Relaxed point defects in Si4Te5Se3 (I-4)

Each is one defect in a periodic cell, named by the atoms that it adds and removes. Nearby atoms may have rearranged, and its site needn't be the most stable one. Unless it was free, the lattice is the bulk crystal's, which may come from another functional.

I in place of one Te atom (ISe12Si16Te19, charge +1), relaxed in r2SCAN:
48
Lattice="-11.9161 0 0 0 -11.9161 0 0 0 20.8282" pbc="T T T"
Te -0.601 -8.953 0.09
Te -11.322 -2.955 0.079
Si -10.708 -10.206 1.223
Si -1.209 -1.704 1.222
Se -11.911 -5.957 2.509
Te -9.266 -8.835 2.708
Te -2.644 -3.082 2.705
I -11.913 0.001 2.865
Si -10.825 -7.321 3.999
Si -1.084 -4.594 3.997
Se -0.318 -8.647 5.188
Se -9.214 -6.264 5.222
Se -2.696 -5.651 5.218
Se -11.591 -3.267 5.185
Si -1.394 -7.06 6.464
Si -10.516 -4.852 6.465
Te -5.956 -5.954 7.438
Te -2.874 -8.587 7.77
Te -9.037 -3.324 7.77
Se -11.914 -5.956 7.896
Si -4.411 -7.068 9.088
Si -7.503 -4.844 9.088
Te -8.918 -6.463 10.382
Te -2.996 -5.452 10.385
Te -5.452 -8.92 10.452
Te -6.462 -2.994 10.456
Si -7.07 -7.507 11.754
Si -4.845 -4.408 11.756
Se -5.956 0.001 12.943
Te -8.586 -9.044 13.065
Te -3.329 -2.873 13.07
Te -5.959 -5.957 13.397
Si -7.056 -10.52 14.381
Si -4.858 -1.394 14.382
Se -5.636 -9.214 15.606
Se -6.28 -2.699 15.607
Se -8.649 -11.583 15.654
Se -3.266 -0.329 15.657
Si -4.583 -10.821 16.841
Si -7.334 -1.092 16.84
Te -0.002 -11.909 17.838
Te -3.103 -9.284 18.18
Te -8.821 -2.624 18.176
Se -5.959 0.001 18.314
Si -10.355 -1.106 19.447
Si -1.564 -10.799 19.451
Te -8.94 -11.409 20.78
Te -2.977 -0.499 20.782

I in place of one Te atom (ISe12Si16Te19, charge -1), loosely relaxed in r2SCAN:
48
Lattice="-11.9161 0 0 0 -11.9161 0 0 0 20.8282" pbc="T T T"
Si -10.467 -0.098 0.105
I -8.042 -11.697 0.386
Te -1.098 -8.883 0.366
Te -11.001 -2.463 0.81
Si -1.321 -1.54 1.514
Si -11.487 -10.426 1.615
Se -0.085 -6.05 2.479
Te -2.798 -3.323 2.511
Te -9.56 -9.103 2.623
Te -0.903 -11.733 3.315
Si -10.889 -7.44 3.92
Si -1.202 -4.654 3.903
Se -9.279 -6.332 5.117
Se -11.684 -3.311 5.068
Se -0.351 -8.684 5.24
Se -2.766 -5.705 5.212
Si -10.586 -4.896 6.314
Si -1.441 -7.086 6.439
Te -6.018 -6.037 7.313
Te -9.066 -3.378 7.605
Te -2.91 -8.62 7.753
Se -0.032 -5.942 7.833
Si -4.481 -7.104 9.002
Si -7.552 -4.888 8.951
Te -3.053 -5.464 10.242
Te -8.958 -6.503 10.263
Te -6.511 -3.014 10.285
Te -5.485 -8.93 10.41
Si -4.876 -4.389 11.619
Si -7.099 -7.481 11.679
Se -5.891 -11.89 12.794
Te -3.306 -2.837 12.804
Te -8.531 -9.015 13.045
Te -6.011 -5.887 13.288
Si -4.783 -1.383 14.234
Si -6.952 -10.523 14.302
Se -5.448 -9.214 15.416
Se -3.112 -0.32 15.391
Se -6.154 -2.675 15.472
Se -8.492 -11.575 15.582
Si -4.4 -10.844 16.664
Si -7.279 -1.18 16.835
Te -2.824 -9.347 17.91
Se -5.76 -11.903 18.127
Te -8.781 -2.489 18.131
Te -11.29 -11.661 18.588
Si -1.547 -10.766 19.564
Te -2.931 -0.774 20.524

I in place of one Te atom (ISe12Si16Te19, atomic moments summing to 0.6 μB), loosely relaxed in r2SCAN:
48
Lattice="-11.9161 0 0 0 -11.9161 0 0 0 20.8282" pbc="T T T"
Te -0.973 -8.938 0.266
Si -10.33 -0.089 0.251
I -7.905 -11.779 0.563
Te -10.955 -2.455 0.81
Si -1.284 -1.569 1.524
Si -11.423 -10.419 1.675
Se -0.089 -6.085 2.474
Te -2.783 -3.35 2.48
Te -9.529 -9.087 2.681
Te -0.932 -11.721 3.286
Si -1.201 -4.681 3.904
Si -10.887 -7.432 3.957
Se -9.273 -6.319 5.13
Se -11.691 -3.324 5.051
Se -2.775 -5.724 5.194
Se -0.34 -8.702 5.258
Si -10.595 -4.892 6.325
Si -1.452 -7.097 6.443
Te -6.022 -6.042 7.325
Te -9.09 -3.343 7.587
Te -2.902 -8.658 7.742
Se -0.046 -5.942 7.832
Si -7.582 -4.871 8.917
Si -4.456 -7.115 8.978
Te -3.062 -5.463 10.239
Te -8.966 -6.484 10.253
Te -6.516 -3.023 10.265
Te -5.497 -8.912 10.399
Si -4.891 -4.393 11.602
Si -7.124 -7.483 11.66
Se -5.949 -11.914 12.801
Te -3.369 -2.875 12.884
Te -8.568 -8.995 13.042
Te -6.014 -5.903 13.26
Si -4.893 -1.432 14.247
Si -6.949 -10.466 14.265
Se -5.429 -9.22 15.436
Se -3.206 -0.439 15.435
Se -8.558 -11.46 15.532
Se -6.343 -2.677 15.492
Si -4.431 -10.89 16.663
Si -7.34 -1.034 16.758
Te -2.729 -9.455 17.838
Te -9.06 -2.215 18.069
Se -5.839 -11.877 18.153
Te -10.976 -11.511 18.672
Si -1.466 -10.845 19.52
Te -2.8 -0.859 20.424
